Relaxed structures: P-62m TaN(10-10) on P63/mmc Cr2AlC(0001)

6 cells of TaN(10-10) on 13 of Cr2AlC(0001), with [1-21-9] along [7-5-20]; the film is strained by +1.2% and −1.9% in the plane and +0.6% along its normal. The learned potential PET-MAD placed the film on the substrate, for up to three pairs of terminations. DFT then relaxed up to 6 Å on each side of the interface, with the rest of the substrate held and the rest of the film rigid, and the same atoms of each slab alone.

The strained slab of P-62m TaN(10-10) alone (54 N and 54 Ta atoms), relaxed in r2SCAN+rVV10:
108
Lattice="-2.8242 9.7834 0 -7.0606 -7.3376 0 0 0 25.6" pbc="T T F"
Ta -6.585 -6.624 6.833
Ta -3.055 -2.956 6.833
Ta -5.173 -0.917 6.833
Ta -7.292 1.121 6.833
Ta -1.643 2.751 6.833
Ta -3.761 4.79 6.833
N -6.653 -4.575 6.951
N -3.123 -0.907 6.951
N -5.241 1.132 6.951
N -7.359 3.17 6.951
N -1.711 4.8 6.951
N -3.829 6.838 6.951
N -4.903 -2.756 7.824
N -7.021 -0.718 7.824
N -1.373 0.912 7.824
N -9.139 1.32 7.824
N -3.491 2.95 7.824
N -5.609 4.989 7.824
Ta -4.899 -4.871 8.194
Ta -7.017 -2.833 8.194
Ta -1.369 -1.202 8.194
Ta -3.487 0.836 8.194
Ta -5.605 2.874 8.194
Ta -2.075 6.543 8.194
N -6.339 -4.253 9.686
N -8.458 -2.214 9.686
Ta -4.211 -2.036 9.652
N -2.809 -0.584 9.686
Ta -6.329 0.002 9.652
N -4.927 1.454 9.686
Ta -0.681 1.632 9.652
Ta -8.447 2.04 9.652
N -7.045 3.492 9.686
Ta -2.799 3.671 9.652
Ta -4.917 5.709 9.652
N -3.515 7.161 9.686
Ta -4.902 -4.879 11.187
Ta -7.02 -2.841 11.187
Ta -1.371 -1.21 11.187
Ta -3.49 0.828 11.187
Ta -5.608 2.866 11.187
Ta -2.077 6.535 11.187
N -4.884 -2.739 11.44
N -7.002 -0.701 11.44
N -1.354 0.93 11.44
N -9.12 1.338 11.44
N -3.472 2.968 11.44
N -5.59 5.006 11.44
N -6.648 -4.578 12.409
N -3.117 -0.909 12.409
N -5.236 1.129 12.409
N -7.354 3.167 12.409
N -1.705 4.798 12.409
N -3.823 6.836 12.409
Ta -6.671 -6.714 12.685
Ta -3.141 -3.045 12.685
Ta -5.259 -1.007 12.685
Ta -7.377 1.031 12.685
Ta -1.728 2.662 12.685
Ta -3.847 4.7 12.685
Ta -5.963 -3.861 14.184
N -4.574 -2.417 14.203
Ta -8.081 -1.823 14.184
N -6.692 -0.379 14.203
Ta -2.432 -0.192 14.184
N -1.043 1.252 14.203
N -8.81 1.659 14.203
Ta -4.551 1.846 14.184
N -3.161 3.29 14.203
Ta -6.669 3.884 14.184
N -5.279 5.328 14.203
Ta -3.139 7.553 14.184
Ta -6.657 -6.702 15.701
Ta -3.126 -3.033 15.701
Ta -5.244 -0.995 15.701
Ta -7.363 1.044 15.701
Ta -1.714 2.674 15.701
Ta -3.832 4.712 15.701
N -6.633 -4.558 15.94
N -3.103 -0.889 15.94
N -5.221 1.149 15.94
N -7.339 3.187 15.94
N -1.69 4.818 15.94
N -3.809 6.856 15.94
N -4.848 -2.702 17.019
N -6.967 -0.664 17.019
N -1.318 0.967 17.019
N -9.085 1.374 17.019
N -3.436 3.005 17.019
N -5.554 5.043 17.019
Ta -4.927 -4.905 17.253
Ta -7.045 -2.866 17.253
Ta -1.397 -1.236 17.253
Ta -3.515 0.802 17.253
Ta -5.633 2.841 17.253
Ta -2.103 6.509 17.253
N -6.419 -4.338 18.608
N -2.889 -0.669 18.608
N -5.007 1.369 18.608
N -7.125 3.407 18.608
N -1.477 5.038 18.608
N -3.595 7.076 18.608
Ta -4.189 -2.024 18.763
Ta -6.307 0.015 18.763
Ta -0.659 1.645 18.763
Ta -8.425 2.053 18.763
Ta -2.777 3.683 18.763
Ta -4.895 5.721 18.763
